Relaxed structures from a DFT study of an O vacancy near the interface of HfO2/SiO2 on Si(001)

They can include metastable forms and reference structures, such as a clean host or a free molecule. Learned potentials proposed many of the starting structures, and made any amorphous part.

A reaction's end (H6Hf33O129Si122), relaxed in r2SCAN:
290
Lattice="10.8885 0 0 0 10.8885 0 1.0762 -0.3654 37.9438" pbc="T T T"
O 2.821 2.724 0.126
O 8.261 8.106 0.108
Si 9.425 9.241 0.214
Si 4.003 3.844 0.286
Si 7.116 6.977 0.347
Si 1.547 1.739 0.395
Si 1.958 7.028 0.362
Si 4.044 9.38 0.399
Si 7.481 1.777 0.532
Si 9.139 3.566 0.563
Si 0.191 8.127 1.515
Si 2.77 0.046 1.587
Si 5.641 2.753 1.627
Si 8.455 -0.002 1.675
Si 8.227 5.389 1.69
Si 2.992 5.452 1.708
Si 5.595 8.182 1.688
Si 0.057 2.766 1.829
Si 4.228 1.361 2.949
Si 9.713 6.773 2.94
Si 1.48 9.518 2.97
Si 6.996 9.556 3.003
Si 6.892 4.103 3.107
Si 1.519 4.15 3.051
Si 4.312 6.801 3.097
Si 9.745 1.283 3.161
Si 5.592 0.011 4.349
Si 8.361 8.153 4.333
Si 2.89 2.728 4.352
Si 8.312 2.704 4.4
Si 0.157 5.484 4.401
Si 2.875 8.183 4.355
Si 5.613 5.457 4.499
Si 0.217 10.829 4.468
Si 6.944 1.357 5.745
Si 9.696 4.08 5.748
Si 1.523 6.837 5.745
Si 4.249 9.532 5.738
Si 1.571 1.361 5.766
Si 4.217 4.074 5.773
Si 7.022 6.825 5.778
Si 9.694 9.486 5.765
Si 2.92 0.01 7.138
Si 8.325 -0.009 7.084
Si 5.603 2.722 7.112
Si 11.069 2.721 7.109
Si 8.36 5.441 7.14
Si 2.871 5.465 7.103
Si 5.628 8.181 7.114
Si 11.059 8.153 7.137
Si 4.284 1.372 8.504
Si 9.683 1.352 8.453
Si 1.53 4.108 8.471
Si 6.967 4.073 8.477
Si 4.258 6.8 8.468
Si 9.713 6.799 8.517
Si 1.538 9.52 8.478
Si 6.995 9.54 8.482
Si 11.026 -0.027 9.811
Si 8.319 2.7 9.835
Si 2.926 2.779 9.82
Si 5.617 5.439 9.842
Si 2.921 8.173 9.84
Si 5.665 0.018 9.853
Si 11.07 5.437 9.87
Si 8.338 8.171 9.86
Si 1.534 1.373 11.059
Si 9.657 4.076 11.184
Si 1.559 6.814 11.207
Si 6.961 6.807 11.209
Si 4.326 9.528 11.187
Si 7.001 1.352 11.275
Si 4.29 4.099 11.26
Si 9.679 9.53 11.253
Si 2.939 0.08 12.393
Si 11.038 2.65 12.426
Si 5.654 2.725 12.648
Si 2.942 5.511 12.597
Si 8.313 5.454 12.568
Si 5.657 8.175 12.624
Si 11.086 8.171 12.57
Si 8.307 -0.043 12.688
Si 1.509 4.035 13.706
Si 1.645 9.603 13.746
Si 4.256 1.306 13.921
Si 9.765 1.318 13.925
Si 9.712 6.81 13.925
Si 6.991 4.112 14.03
Si 4.234 6.911 14.047
Si 6.984 9.476 14.151
Si 2.609 2.516 15.066
Si 10.918 5.178 15.067
Si 0.541 0.183 15.169
Si 8.71 2.96 15.192
Si 3.261 8.77 15.219
Si 5.075 10.397 15.233
Si 5.833 5.761 15.315
Si 8.229 7.842 15.464
O 1.55 1.393 15.612
O 9.824 4.082 15.676
O 7.045 6.762 15.764
H 0.821 5.808 16.148
O 3.051 3.331 16.403
O 8.174 2.182 16.527
H 5.347 -0.054 16.633
O 11.189 10.253 16.575
O 5.103 5.414 16.731
O 2.48 8.657 16.69
O 8.902 8.091 16.953
Si 1.278 9.368 17.545
O 6.481 3.562 17.892
Si 7.862 2.724 18.021
Si 2.593 3.383 17.955
O 10.03 5.916 17.995
O 1.07 3.981 18.077
Si 5.315 4.656 18.134
Si 9.783 7.507 18.198
O 11.22 8.25 18.23
O 9.231 3.475 18.507
O 2.684 1.897 18.563
O 3.829 4.209 18.641
Si 10.506 4.5 18.651
O 1.962 10.264 18.706
O 7.447 1.522 18.994
O 5.951 5.58 19.304
Si 2.079 0.768 19.533
O 9.011 7.75 19.636
O 0.583 1.295 19.907
O 6.68 10.088 20.004
O 10.738 4.753 20.221
Si 7.546 0.562 20.276
O 9.144 0.273 20.445
Si 6.409 5.203 20.816
O 2.95 0.597 20.88
Si 10.404 1.047 21.068
O 7.855 4.546 21.082
Si 9.223 8.005 21.23
Hf 6.024 8.816 21.337
O 5.312 4.169 21.453
O 6.411 6.677 21.517
O 10.4 8.962 21.584
O 7.103 1.223 21.674
O 3.28 5.772 21.674
Hf 9.741 4.479 21.837
O 10.048 2.432 21.911
O 4.169 8.248 21.884
O 9.349 6.595 22.087
O 7.888 8.587 22.067
O 2.88 3.155 22.18
Si 3.916 4.38 22.206
O 1.576 7.709 22.166
O 11.051 0.29 22.351
Si 3.041 7.2 22.38
O 5.412 10.298 22.599
Hf 3.18 1.048 22.794
Hf 0.718 9.247 23.134
O 11.317 4.82 23.155
Hf 7.613 6.657 23.345
O 2.608 9.973 23.302
Hf 6.605 0.864 23.564
O 4.929 1.974 23.607
O 1.618 1.821 23.74
O 6.5 5.028 23.831
O 3.865 4.617 23.862
Hf 10.46 1.553 23.97
O 8.435 1.998 24.027
O 8.888 4.881 23.963
O 5.907 7.637 24.04
O 3.377 7.223 24.055
Hf 4.465 9.213 24.146
Hf 1.873 3.837 24.184
Hf 10.458 6.049 24.742
O 11.491 7.845 24.671
O 8.756 7.469 24.803
O 10.663 10.623 24.76
O 6.254 10.16 24.918
Hf 7.532 3.624 25.029
Hf 5.069 5.941 24.991
O 3.753 0.344 25.081
O 11.028 3.077 25.273
O 1.409 5.492 25.469
O 6.61 1.688 25.57
Hf 4.572 2.214 25.747
O 2.743 3.022 25.912
O 5.617 4.029 25.937
Hf 2.188 7.325 26.014
O 3.746 8.778 26.041
O 6.724 6.296 26.335
O 3.792 6.025 26.516
O 9.827 6.015 26.618
O 8.636 9.785 26.554
Hf 6.849 -0.229 26.787
Hf 8.328 7.601 26.805
Hf 10.553 10.443 26.817
O 1.495 0.785 26.88
O 8.02 3.775 26.924
O 1.313 9.134 26.883
Hf 3.061 10.48 26.924
O 9.956 1.472 27.079
Hf 0.966 2.726 27.173
O 4.725 0.901 27.378
O 6.517 8.84 27.59
Hf 6.536 4.936 27.901
O 10.011 7.954 28.046
O 1.984 6.907 28.063
O 7.294 1.156 28.224
O 10.424 3.938 28.218
O 2.271 3.803 28.336
Hf 8.901 2.529 28.413
O 4.934 3.668 28.455
Hf 3.411 5.481 28.503
O 8.061 6.181 28.544
Hf 10.001 5.883 28.763
O 5.246 6.405 28.866
O 2.874 9.67 28.867
O 10.656 10.338 28.905
Hf 0.897 8.527 28.973
Hf 5.622 1.888 29.234
O 0.961 1.879 29.344
O 7.315 3.506 29.437
Hf 5.777 8.35 29.428
O 5.432 10.498 29.705
O 3.756 1.502 29.926
O 11.185 6.939 30.109
Hf 2.393 2.968 30.206
O 9.321 1.925 30.299
O 2.974 5.107 30.405
O 7.412 8.17 30.354
Hf 10.931 0.534 30.596
Hf 3.618 10.345 30.567
O 9.518 4.734 30.724
O 1.076 9.404 30.867
O 4.499 8.498 31.012
O 5.836 2.604 31.269
Hf 7.917 3.313 31.439
O 1.962 0.905 31.613
O 1.025 3.722 31.589
Si 10.554 4.537 31.932
Si 7.875 8.477 31.869
O 9.386 8.03 32.011
O 3.467 3.398 32.131
Hf 11.331 7.92 32.124
O 7.58 10.036 32.163
O 9.969 0.204 32.335
O 2.501 7.172 32.279
O 7.258 4.95 32.372
Hf 2.417 5.166 32.441
Si 4.817 2.632 32.548
O 7.811 1.75 32.622
O 11.234 5.834 32.615
O 3.181 9.85 32.73
Si 8.458 0.306 32.893
O 4.266 1.131 32.894
O 6.893 7.661 32.882
Si 2.745 0.494 33.006
O 9.773 3.595 33.03
Hf 4.114 7.953 33.089
O 5.056 6.156 33.318
Si 6.708 6.078 33.392
O 5.427 3.33 33.881
O 11.28 8.718 33.931
H 5.72 9.505 34.206
O 1.898 0.818 34.307
O 2.478 5.217 34.396
O 8.211 0.068 34.502
Si 9.942 3.465 34.699
H 5.2 9.384 34.737
O 3.29 7.679 34.88
O 11.479 2.936 35.053
O 9.231 7.514 35.127
O 8.769 2.504 35.223
O 9.526 4.937 35.21
O 3.455 2.558 35.342
Si 8.375 6.128 35.285
Si 10.744 8.122 35.323
Si 1.917 1.991 35.434
Si 5.082 2.802 35.392
Si 2.383 6.445 35.446
Si 7.783 1.241 35.531
O 6.168 1.569 35.533
O 11.733 6.897 35.708
O 5.417 3.809 36.632
O 10.804 9.198 36.571
O 7.723 6.096 36.797
O 1.805 1.294 36.893
O 2.807 5.863 36.905
O 8.144 0.763 37.022
H 5.764 9.59 37.13
H 10.703 3.603 37.172
O 4.049 7.868 37.865

A reaction's end (H6Hf33O129Si122), relaxed in r2SCAN:
290
Lattice="10.8885 0 0 0 10.8885 0 1.0762 -0.3654 37.9438" pbc="T T T"
O 2.918 2.699 0.146
O 8.433 8.159 0.191
Si 4.092 3.832 0.267
Si 2.101 7.024 0.336
Si 9.588 9.306 0.288
Si 1.674 1.685 0.446
Si 4.187 9.378 0.4
Si 7.336 6.985 0.452
Si 7.592 1.793 0.577
Si 9.282 3.551 0.623
Si 0.344 8.127 1.532
Si 2.922 0.025 1.629
Si 5.749 2.778 1.643
Si 8.567 0.022 1.73
Si 3.107 5.447 1.706
Si 5.728 8.174 1.702
Si 8.407 5.384 1.776
Si 0.19 2.736 1.876
Si 4.357 1.37 2.977
Si 9.875 6.787 2.991
Si 1.618 9.507 3.002
Si 7.111 9.556 3.032
Si 1.644 4.147 3.07
Si 7.009 4.107 3.138
Si 4.431 6.792 3.103
Si 9.86 1.285 3.216
Si 5.709 0.012 4.378
Si 3.008 2.727 4.375
Si 8.42 2.706 4.439
Si 0.293 5.478 4.439
Si 3.002 8.17 4.381
Si 8.482 8.154 4.36
Si 5.724 5.459 4.521
Si 0.335 10.814 4.496
Si 1.679 1.361 5.785
Si 7.054 1.355 5.777
Si 4.327 4.074 5.796
Si 9.805 4.086 5.775
Si 1.647 6.834 5.779
Si 7.131 6.828 5.798
Si 4.361 9.533 5.761
Si 9.805 9.484 5.795
Si 8.431 -0.013 7.112
Si 0.282 2.716 7.129
Si 5.704 2.719 7.135
Si 2.982 5.459 7.134
Si 5.733 8.18 7.136
Si 3.02 0.006 7.158
Si 8.46 5.442 7.162
Si 0.276 8.145 7.161
Si 4.377 1.373 8.523
Si 9.781 1.352 8.477
Si 1.626 4.105 8.491
Si 7.062 4.074 8.496
Si 4.359 6.801 8.493
Si 9.808 6.799 8.537
Si 1.633 9.52 8.498
Si 7.092 9.54 8.504
Si 11.117 -0.032 9.833
Si 3.014 2.774 9.839
Si 5.753 0.017 9.868
Si 8.405 2.697 9.852
Si 5.708 5.435 9.864
Si 11.157 5.431 9.885
Si 3.009 8.17 9.858
Si 8.428 8.168 9.88
Si 1.617 1.373 11.08
Si 9.736 4.077 11.198
Si 1.638 6.812 11.219
Si 7.044 6.81 11.226
Si 4.406 9.533 11.198
Si 7.08 1.352 11.29
Si 4.371 4.097 11.277
Si 9.761 9.528 11.273
Si 3.019 0.079 12.412
Si 11.108 2.647 12.437
Si 3.013 5.505 12.609
Si 8.389 5.453 12.582
Si 5.727 8.177 12.631
Si 11.161 8.161 12.586
Si 8.378 -0.048 12.7
Si 5.727 2.719 12.665
Si 1.57 4.035 13.716
Si 1.714 9.601 13.753
Si 4.326 1.308 13.947
Si 9.826 1.321 13.934
Si 9.777 6.808 13.944
Si 7.056 4.117 14.037
Si 4.293 6.921 14.047
Si 7.041 9.477 14.158
Si 2.658 2.511 15.074
Si 10.979 5.173 15.086
Si 0.595 0.175 15.166
Si 8.766 2.961 15.2
Si 3.315 8.769 15.239
Si 5.882 5.766 15.312
Si 5.136 10.394 15.256
Si 8.272 7.842 15.461
O 1.609 1.377 15.618
O 9.888 4.072 15.694
O 7.096 6.756 15.776
H 0.883 5.798 16.169
O 3.061 3.339 16.414
O 8.201 2.184 16.525
O 11.223 10.237 16.564
H 5.419 -0.066 16.656
O 5.111 5.425 16.71
O 2.518 8.649 16.704
O 8.935 8.117 16.947
Si 1.304 9.358 17.544
O 6.478 3.571 17.86
Si 7.855 2.732 18.009
Si 2.589 3.393 17.96
O 10.032 5.924 17.979
O 1.065 3.988 18.09
Si 5.31 4.661 18.111
Si 9.797 7.515 18.193
O 11.241 8.245 18.236
O 9.216 3.487 18.513
O 2.675 1.909 18.573
O 3.826 4.224 18.634
Si 10.496 4.51 18.648
O 1.97 10.269 18.704
O 7.416 1.535 18.978
O 5.94 5.585 19.283
Si 2.056 0.776 19.527
O 8.999 7.755 19.616
O 11.436 1.294 19.875
O 6.634 10.098 19.979
O 10.707 4.774 20.219
Si 7.504 0.569 20.256
O 9.103 0.283 20.427
Si 6.351 5.208 20.805
O 2.909 0.607 20.883
Si 10.367 1.058 21.039
O 7.794 4.553 21.089
Si 9.166 8.013 21.212
Hf 5.958 8.827 21.307
O 5.241 4.181 21.43
O 6.337 6.684 21.501
O 10.325 8.987 21.582
O 7.052 1.226 21.653
O 3.211 5.787 21.653
Hf 9.687 4.494 21.82
O 9.999 2.443 21.881
O 4.103 8.262 21.868
O 7.821 8.59 22.034
O 9.286 6.605 22.068
O 1.505 7.725 22.141
O 2.805 3.172 22.163
Si 3.845 4.394 22.184
O 11.022 0.312 22.323
Si 2.97 7.215 22.359
O 5.364 10.298 22.578
Hf 3.1 1.067 22.796
O 11.248 4.85 23.143
Hf 11.538 9.261 23.117
Hf 7.542 6.661 23.317
O 2.542 9.981 23.284
Hf 6.537 0.877 23.538
O 4.863 1.987 23.576
O 1.539 1.852 23.731
O 3.795 4.632 23.841
O 6.426 5.039 23.812
Hf 10.387 1.574 23.937
O 8.815 4.895 23.945
O 8.362 2.019 23.998
O 3.301 7.239 24.036
O 5.837 7.647 24.025
Hf 4.392 9.222 24.118
Hf 1.801 3.863 24.17
Hf 10.379 6.058 24.737
O 11.413 7.853 24.651
O 10.576 10.637 24.713
O 8.683 7.483 24.773
O 6.156 10.18 24.905
O 3.657 0.378 25.042
Hf 7.46 3.639 25.01
Hf 4.992 5.958 24.971
O 10.939 3.11 25.246
O 6.537 1.703 25.545
O 1.328 5.509 25.471
Hf 4.492 2.233 25.713
O 2.668 3.039 25.884
O 5.541 4.046 25.918
Hf 2.102 7.352 26.006
O 3.661 8.809 26.023
O 6.644 6.308 26.311
O 3.707 6.06 26.495
O 8.547 9.813 26.501
O 9.725 6.023 26.61
Hf 6.761 -0.21 26.766
O 1.388 0.815 26.817
Hf 8.242 7.626 26.765
Hf 10.463 10.467 26.771
O 7.942 3.794 26.909
O 1.214 9.153 26.853
Hf 2.95 10.51 26.885
O 9.857 1.498 27.034
Hf 0.866 2.748 27.145
O 4.633 0.916 27.339
O 6.481 8.837 27.572
Hf 6.448 4.946 27.874
O 9.902 7.972 28.013
O 1.881 6.936 28.065
O 7.206 1.18 28.185
O 10.324 3.96 28.231
O 2.186 3.795 28.289
Hf 8.819 2.534 28.395
O 4.844 3.698 28.421
Hf 3.311 5.488 28.47
O 7.938 6.23 28.551
Hf 9.869 5.896 28.756
O 5.161 6.403 28.841
O 2.679 9.785 28.85
O 10.544 10.361 28.845
Hf 11.643 8.539 28.974
Hf 5.53 1.923 29.184
O 11.718 1.888 29.318
O 7.228 3.511 29.414
Hf 5.764 8.313 29.393
O 5.383 10.514 29.636
O 3.652 1.546 29.871
O 10.961 6.973 30.123
Hf 2.246 2.993 30.187
O 9.197 1.909 30.285
O 2.775 5.122 30.331
O 7.293 8.168 30.508
Hf 3.579 10.412 30.466
Hf 10.807 0.5 30.567
O 9.399 4.684 30.822
O 4.332 8.488 30.792
O 11.686 9.388 30.87
O 5.761 2.532 31.219
Hf 7.826 3.255 31.416
O 1.815 0.905 31.61
O 0.943 3.741 31.617
Si 10.477 4.539 32.01
O 3.386 3.385 32.051
Si 7.585 8.342 32.091
O 9.738 0.005 32.197
O 6.976 4.889 32.235
O 2.242 7.283 32.249
Hf 11.055 7.93 32.17
Hf 2.404 5.24 32.398
O 9.066 7.838 32.369
Si 4.716 2.6 32.478
O 4.462 5.955 32.479
O 7.312 9.89 32.491
O 7.731 1.684 32.615
O 11.136 5.863 32.647
O 3.128 9.844 32.58
O 4.173 1.1 32.804
Hf 3.97 7.985 32.828
Si 8.319 0.219 32.933
Si 2.66 0.463 32.947
O 6.353 7.499 32.867
Si 5.999 5.84 33.065
O 9.767 3.612 33.171
O 5.35 3.276 33.816
O 11.3 8.857 33.921
O 1.957 0.652 34.353
O 2.484 5.219 34.376
H 8.03 5.814 34.402
H 5.936 5.651 34.507
O 8.352 0.137 34.566
O 3.659 7.547 34.736
Si 10.108 3.418 34.8
O 11.583 2.746 35.087
O 8.826 2.604 35.341
O 9.581 7.515 35.349
O 3.519 2.435 35.358
Si 5.126 2.764 35.364
Si 2.635 6.454 35.404
Si 11.009 8.29 35.394
O 6.262 1.59 35.501
Si 2.008 1.827 35.48
O 10.071 4.892 35.457
Si 8.926 6.061 35.517
Si 7.878 1.296 35.582
O 1.238 7.187 35.747
O 5.453 3.787 36.597
O 10.99 9.339 36.662
O 3.026 5.85 36.867
O 8.074 5.998 36.91
O 1.93 1.159 36.952
O 8.212 0.797 37.073
H 5.901 9.605 37.138
H 10.895 3.559 37.247
O 4.176 7.884 37.86

A reaction's end (H4Hf33O129Si122), relaxed in r2SCAN:
288
Lattice="10.8885 0 0 0 10.8885 0 1.0762 -0.3654 37.9438" pbc="T T T"
O 2.817 2.726 0.12
O 8.258 8.101 0.104
Si 9.418 9.241 0.212
Si 4 3.846 0.282
Si 7.111 6.974 0.343
Si 1.546 1.738 0.389
Si 1.955 7.029 0.36
Si 4.043 9.383 0.381
Si 7.478 1.776 0.53
Si 9.136 3.564 0.557
Si 0.186 8.127 1.511
Si 2.771 0.046 1.578
Si 5.637 2.754 1.623
Si 8.451 -0.003 1.674
Si 8.224 5.388 1.686
Si 2.989 5.453 1.706
Si 5.59 8.185 1.678
Si 0.054 2.765 1.823
Si 4.224 1.361 2.945
Si 9.709 6.773 2.936
Si 1.516 4.149 3.047
Si 1.479 9.519 2.963
Si 6.991 9.555 2.999
Si 6.889 4.102 3.103
Si 4.31 6.803 3.091
Si 9.743 1.283 3.156
Si 5.588 0.01 4.345
Si 2.887 2.728 4.348
Si 2.872 8.184 4.349
Si 8.357 8.153 4.329
Si 8.309 2.704 4.396
Si 0.153 5.484 4.396
Si 5.61 5.459 4.494
Si 0.216 10.829 4.463
Si 6.94 1.356 5.741
Si 9.693 4.08 5.744
Si 1.52 6.837 5.74
Si 4.246 9.532 5.734
Si 1.568 1.361 5.762
Si 4.214 4.074 5.768
Si 7.019 6.825 5.774
Si 9.691 9.487 5.76
Si 2.916 0.01 7.135
Si 8.322 -0.009 7.08
Si 5.6 2.722 7.107
Si 11.065 2.721 7.105
Si 8.356 5.441 7.137
Si 2.867 5.465 7.099
Si 5.624 8.181 7.11
Si 11.056 8.153 7.133
Si 9.68 1.352 8.45
Si 4.281 1.372 8.5
Si 1.527 4.108 8.467
Si 6.964 4.073 8.473
Si 4.255 6.8 8.465
Si 9.71 6.799 8.513
Si 1.535 9.52 8.475
Si 6.992 9.539 8.478
Si 5.662 0.018 9.85
Si 11.023 -0.027 9.807
Si 8.316 2.7 9.832
Si 2.923 2.779 9.816
Si 5.614 5.439 9.839
Si 2.918 8.173 9.836
Si 11.067 5.437 9.866
Si 8.335 8.171 9.857
Si 1.53 1.373 11.056
Si 9.654 4.077 11.181
Si 1.556 6.814 11.204
Si 6.957 6.807 11.206
Si 4.323 9.528 11.183
Si 6.998 1.352 11.272
Si 4.287 4.099 11.257
Si 9.676 9.53 11.25
Si 2.936 0.08 12.39
Si 11.035 2.65 12.423
Si 5.651 2.725 12.645
Si 2.939 5.511 12.595
Si 8.31 5.454 12.566
Si 5.654 8.175 12.621
Si 11.083 8.171 12.567
Si 8.304 -0.043 12.685
Si 1.506 4.035 13.704
Si 1.642 9.602 13.743
Si 4.253 1.307 13.918
Si 9.762 1.318 13.923
Si 9.709 6.81 13.922
Si 6.988 4.111 14.027
Si 4.231 6.911 14.044
Si 6.981 9.475 14.148
Si 2.606 2.516 15.064
Si 10.915 5.178 15.065
Si 0.538 0.183 15.167
Si 8.707 2.96 15.19
Si 3.258 8.77 15.216
Si 5.072 10.398 15.23
Si 5.83 5.761 15.313
Si 8.226 7.841 15.462
O 1.547 1.392 15.61
O 9.82 4.081 15.674
O 7.042 6.761 15.762
H 0.817 5.807 16.146
O 3.048 3.33 16.401
O 8.171 2.182 16.526
H 5.343 -0.054 16.63
O 11.186 10.253 16.573
O 5.101 5.412 16.728
O 2.477 8.658 16.688
O 8.899 8.091 16.951
Si 1.275 9.368 17.543
O 6.477 3.56 17.893
Si 7.858 2.724 18.021
Si 2.589 3.384 17.954
O 10.027 5.917 17.995
O 1.066 3.982 18.076
Si 5.312 4.655 18.132
Si 9.78 7.508 18.197
O 11.217 8.25 18.228
O 9.226 3.476 18.507
O 2.679 1.898 18.564
O 3.825 4.21 18.639
Si 10.502 4.5 18.65
O 1.959 10.265 18.705
O 7.445 1.522 18.995
O 5.948 5.579 19.302
Si 2.075 0.768 19.532
O 9.009 7.751 19.635
O 0.578 1.294 19.905
O 6.675 10.089 20.006
O 10.735 4.752 20.22
Si 7.542 0.563 20.278
O 9.139 0.272 20.448
Si 6.406 5.203 20.814
O 2.945 0.597 20.88
Si 10.4 1.047 21.069
O 7.851 4.546 21.082
Si 9.219 8.005 21.229
Hf 6.018 8.815 21.339
O 5.308 4.169 21.451
O 6.407 6.677 21.515
O 10.395 8.962 21.587
O 7.097 1.223 21.676
O 3.275 5.773 21.675
Hf 9.738 4.479 21.836
O 10.045 2.432 21.911
O 4.164 8.249 21.884
O 9.345 6.595 22.085
O 7.884 8.587 22.067
O 2.878 3.155 22.18
Si 3.912 4.381 22.205
O 1.57 7.709 22.169
O 11.049 0.29 22.351
Si 3.037 7.201 22.382
O 5.408 10.297 22.604
Hf 3.177 1.048 22.793
Hf 0.714 9.249 23.136
O 11.315 4.82 23.155
Hf 7.609 6.655 23.343
O 2.606 9.974 23.303
Hf 6.602 0.862 23.566
O 4.925 1.971 23.61
O 1.616 1.821 23.739
O 6.496 5.027 23.829
O 3.862 4.618 23.861
Hf 10.458 1.553 23.969
O 8.432 1.996 24.027
O 8.885 4.881 23.962
O 5.903 7.637 24.04
O 3.373 7.226 24.058
Hf 1.871 3.837 24.183
Hf 4.46 9.214 24.151
Hf 10.456 6.049 24.74
O 11.488 7.847 24.674
O 8.754 7.47 24.799
O 10.662 10.622 24.758
O 6.247 10.159 24.924
Hf 7.529 3.623 25.027
Hf 5.065 5.94 24.99
O 3.747 0.342 25.086
O 11.026 3.078 25.272
O 1.406 5.493 25.47
O 6.607 1.686 25.571
Hf 4.569 2.21 25.749
O 2.742 3.021 25.91
O 5.615 4.028 25.936
Hf 2.183 7.326 26.018
O 3.744 8.777 26.05
O 6.722 6.293 26.329
O 3.786 6.026 26.517
O 8.633 9.79 26.547
O 9.824 6.015 26.616
Hf 6.845 -0.232 26.792
Hf 8.325 7.603 26.799
Hf 10.55 10.442 26.816
O 1.492 0.785 26.876
O 8.022 3.773 26.921
O 1.31 9.133 26.888
Hf 3.055 10.479 26.931
O 9.958 1.472 27.077
Hf 0.965 2.725 27.17
O 4.727 0.895 27.381
O 6.533 8.828 27.594
Hf 6.535 4.932 27.893
O 10.004 7.957 28.042
O 1.977 6.908 28.073
O 7.297 1.155 28.222
O 10.425 3.936 28.215
O 2.274 3.798 28.334
Hf 8.905 2.525 28.415
O 4.936 3.661 28.448
Hf 3.404 5.481 28.503
O 8.053 6.185 28.541
Hf 9.991 5.879 28.758
O 5.245 6.393 28.859
O 2.841 9.694 28.884
O 10.651 10.342 28.904
Hf 0.88 8.527 28.983
Hf 5.63 1.898 29.231
O 0.964 1.874 29.352
O 7.318 3.506 29.434
Hf 5.788 8.326 29.427
O 5.445 10.48 29.697
O 3.77 1.502 29.927
O 11.151 6.938 30.113
Hf 2.399 2.962 30.204
O 9.32 1.922 30.3
O 2.97 5.102 30.405
O 7.39 8.124 30.404
Hf 10.935 0.523 30.604
Hf 3.643 10.345 30.562
O 9.526 4.719 30.719
O 1.014 9.385 30.887
O 4.473 8.469 30.972
O 5.841 2.614 31.265
Hf 7.92 3.313 31.44
O 1.983 0.867 31.611
O 1.033 3.703 31.596
Si 10.56 4.518 31.927
Si 7.824 8.457 31.923
O 3.469 3.388 32.129
Hf 11.277 7.895 32.131
O 9.318 7.959 32.103
O 7.57 10.029 32.165
O 9.957 0.196 32.332
O 2.478 7.169 32.273
O 7.264 4.972 32.353
Hf 2.428 5.156 32.448
Si 4.826 2.634 32.547
O 7.803 1.745 32.617
O 11.236 5.813 32.615
O 3.241 9.84 32.74
Si 8.447 0.301 32.893
O 4.284 1.131 32.894
O 6.772 7.688 32.927
Si 2.77 0.479 33.009
O 9.768 3.579 33.022
Hf 4.108 7.919 33.047
O 5.003 6.085 33.25
Si 6.659 6.061 33.383
O 5.436 3.33 33.881
O 11.268 8.721 33.926
O 1.911 0.807 34.301
O 2.47 5.214 34.401
O 8.211 0.065 34.502
Si 9.937 3.454 34.692
O 3.329 7.665 34.862
O 11.476 2.924 35.041
O 9.231 7.503 35.13
O 8.765 2.497 35.223
O 9.515 4.931 35.193
O 3.455 2.559 35.333
Si 8.365 6.122 35.28
Si 10.741 8.124 35.322
Si 1.918 1.985 35.425
Si 5.082 2.799 35.391
Si 2.398 6.452 35.441
Si 7.779 1.234 35.531
O 6.166 1.567 35.535
O 11.751 6.916 35.703
O 5.415 3.81 36.628
O 10.793 9.201 36.569
O 7.719 6.088 36.793
O 1.806 1.292 36.886
O 2.813 5.866 36.901
O 8.141 0.758 37.023
H 5.754 9.584 37.103
H 10.697 3.6 37.164
O 4.041 7.872 37.865
